Relaxed surfaces of MgRh2Ge (Fm-3m)

Miller indices refer to the conventional cell with roughly a = 6.1 Å. A slab's termination, or an adsorbate's site, needn't be the most stable one. Unless it was free, the lattice is the bulk crystal's, which may come from another functional.

A (110) slab (4 Ge, 4 Mg and 8 Rh atoms), relaxed in r2SCAN:
16
Lattice="4.2793 0 0 0 6.0518 0 0 0 20.7589" pbc="T T F"
Mg 0 0 6.815
Ge 0 3.026 7.178
Rh 2.14 1.57 7.315
Rh 2.14 4.482 7.315
Ge 2.14 0 9.277
Rh 0 1.496 9.305
Rh 0 4.555 9.305
Mg 2.14 3.026 9.378
Mg 0 0 11.381
Rh 2.14 1.53 11.454
Ge 0 3.026 11.482
Rh 2.14 4.522 11.454
Rh 0 1.456 13.443
Rh 0 4.595 13.443
Ge 2.14 0 13.581
Mg 2.14 3.026 13.944

A (110) slab with N added as an adsorbate (8 Ge, 8 Mg, 1 N and 16 Rh atoms), relaxed in r2SCAN with the first 16 atoms held:
33
Lattice="4.2793 6.0518 0 -4.2793 6.0518 0 0 0 20.7589" pbc="T T F"
Mg 0 0 5.565
Mg 0 6.052 5.565
Ge 0 3.026 5.928
Ge 0 9.078 5.928
Rh -2.14 4.482 6.065
Rh 2.14 4.482 6.065
Rh -2.14 7.621 6.065
Rh 2.14 7.621 6.065
Ge -2.14 6.052 8.027
Ge 2.14 6.052 8.027
Rh 0 1.496 8.055
Mg -2.14 3.026 8.128
Mg 2.14 3.026 8.128
Rh 0 4.555 8.055
Rh 0 7.548 8.055
Rh 0 10.607 8.055
Ge 0 3.026 10.086
Mg 0 6.077 10.098
Mg 0 12.078 10.098
Rh -2.099 4.508 10.259
Rh 2.099 4.508 10.259
Rh -2.18 7.595 10.259
Rh 2.18 7.595 10.259
Ge 0 9.078 10.337
Rh 0 7.352 12.221
Rh 0 10.803 12.221
Rh 0 1.588 12.263
Rh 0 4.464 12.263
Ge -2.14 6.052 12.376
Ge 2.14 6.052 12.376
Mg -1.974 9.078 12.888
Mg 1.974 9.078 12.887
N 0.001 3.026 13.459

A (110) slab with N added as an adsorbate (8 Ge, 8 Mg, 1 N and 16 Rh atoms), relaxed in r2SCAN with the first 16 atoms held:
33
Lattice="4.2793 6.0518 0 -4.2793 6.0518 0 0 0 20.7589" pbc="T T F"
Mg 0 0 5.565
Mg 0 6.052 5.565
Ge 0 3.026 5.928
Ge 0 9.078 5.928
Rh -2.14 4.482 6.065
Rh 2.14 4.482 6.065
Rh -2.14 7.621 6.065
Rh 2.14 7.621 6.065
Ge -2.14 6.052 8.027
Ge 2.14 6.052 8.027
Rh 0 1.496 8.055
Mg -2.14 3.026 8.128
Mg 2.14 3.026 8.128
Rh 0 4.555 8.055
Rh 0 7.548 8.055
Rh 0 10.607 8.055
Mg 0.002 6.051 10.116
Mg 4.277 6.05 10.116
Ge -0.006 3.013 10.208
Rh -2.14 4.548 10.228
Rh 2.14 4.519 10.231
Rh -2.14 7.585 10.208
Rh 2.14 7.585 10.21
Ge 0.006 9.065 10.208
Rh -0.037 1.428 12.178
Rh -0.018 4.575 12.159
Rh 0.037 7.479 12.178
Rh 0.018 10.627 12.159
Ge 2.14 5.977 12.33
N -2.14 4.679 12.539
Ge -2.139 6.506 12.56
Mg 2.14 3.157 12.704
Mg 2.14 8.801 12.947

A (110) slab with O added as an adsorbate (8 Ge, 8 Mg, 1 O and 16 Rh atoms), relaxed in r2SCAN with the first 16 atoms held:
33
Lattice="4.2793 6.0518 0 -4.2793 6.0518 0 0 0 20.7589" pbc="T T F"
Mg 0 0 5.565
Mg 0 6.052 5.565
Ge 0 3.026 5.928
Ge 0 9.078 5.928
Rh -2.14 4.482 6.065
Rh 2.14 4.482 6.065
Rh -2.14 7.621 6.065
Rh 2.14 7.621 6.065
Ge -2.14 6.052 8.027
Ge 2.14 6.052 8.027
Rh 0 1.496 8.055
Mg -2.14 3.026 8.128
Mg 2.14 3.026 8.128
Rh 0 4.555 8.055
Rh 0 7.548 8.055
Rh 0 10.607 8.055
Mg 0 6.102 10.128
Mg 0 12.054 10.128
Ge 0 3.026 10.196
Rh -2.08 4.509 10.23
Rh 2.08 4.509 10.23
Rh -2.199 7.595 10.23
Rh 2.199 7.595 10.23
Ge 0 9.078 10.195
Rh 0 7.632 12.168
Rh 0 10.524 12.168
Rh 0 1.181 12.315
Rh 0 4.871 12.315
Ge -2.14 6.052 12.327
Ge 2.14 6.052 12.327
Mg -1.977 3.026 12.808
Mg 1.977 3.026 12.808
O 0 3.026 13.313

A (110) slab with O added as an adsorbate (8 Ge, 8 Mg, 1 O and 16 Rh atoms), relaxed in r2SCAN with the first 16 atoms held:
33
Lattice="4.2793 6.0518 0 -4.2793 6.0518 0 0 0 20.7589" pbc="T T F"
Mg 0 0 5.565
Mg 0 6.052 5.565
Ge 0 3.026 5.928
Ge 0 9.078 5.928
Rh -2.14 4.482 6.065
Rh 2.14 4.482 6.065
Rh -2.14 7.621 6.065
Rh 2.14 7.621 6.065
Ge -2.14 6.052 8.027
Ge 2.14 6.052 8.027
Rh 0 1.496 8.055
Mg -2.14 3.026 8.128
Mg 2.14 3.026 8.128
Rh 0 4.555 8.055
Rh 0 7.548 8.055
Rh 0 10.607 8.055
Mg 0.001 6.053 10.133
Mg -0.001 12.095 10.122
Ge 0.007 3.028 10.225
Rh -2.121 4.535 10.236
Rh 2.115 4.53 10.191
Rh -2.145 7.589 10.204
Rh 2.149 7.61 10.226
Ge 0.016 9.079 10.204
Rh -0.007 1.426 12.189
Rh 0.097 4.578 12.209
Rh -0.006 7.512 12.173
Rh -0.119 10.598 12.157
Ge 2.131 6.042 12.315
Ge -2.218 6.063 12.369
Mg -2.163 9.04 12.728
Mg 2.129 9.066 12.799
O -1.598 4.755 13.512

A (110) slab with O added as an adsorbate (8 Ge, 8 Mg, 1 O and 16 Rh atoms), relaxed in r2SCAN with the first 16 atoms held:
33
Lattice="4.2793 6.0518 0 -4.2793 6.0518 0 0 0 20.7589" pbc="T T F"
Mg 0 0 5.565
Mg 0 6.052 5.565
Ge 0 3.026 5.928
Ge 0 9.078 5.928
Rh -2.14 4.482 6.065
Rh 2.14 4.482 6.065
Rh -2.14 7.621 6.065
Rh 2.14 7.621 6.065
Ge -2.14 6.052 8.027
Ge 2.14 6.052 8.027
Rh 0 1.496 8.055
Mg -2.14 3.026 8.128
Mg 2.14 3.026 8.128
Rh 0 4.555 8.055
Rh 0 7.548 8.055
Rh 0 10.607 8.055
Mg 0.006 0.036 10.128
Mg 0.005 6.016 10.128
Ge -0.017 3.026 10.165
Rh -2.141 4.545 10.191
Rh 2.139 4.501 10.237
Rh -2.141 7.603 10.237
Rh 2.138 7.558 10.191
Ge -0.001 9.078 10.287
Rh 0.01 7.368 12.191
Rh 0.01 10.787 12.191
Rh -0.099 1.62 12.252
Rh -0.099 4.432 12.252
Ge -2.116 6.042 12.347
Ge 2.163 6.062 12.348
Mg 1.943 9.078 12.748
Mg -1.826 9.078 13.012
O 0.641 3.026 13.562
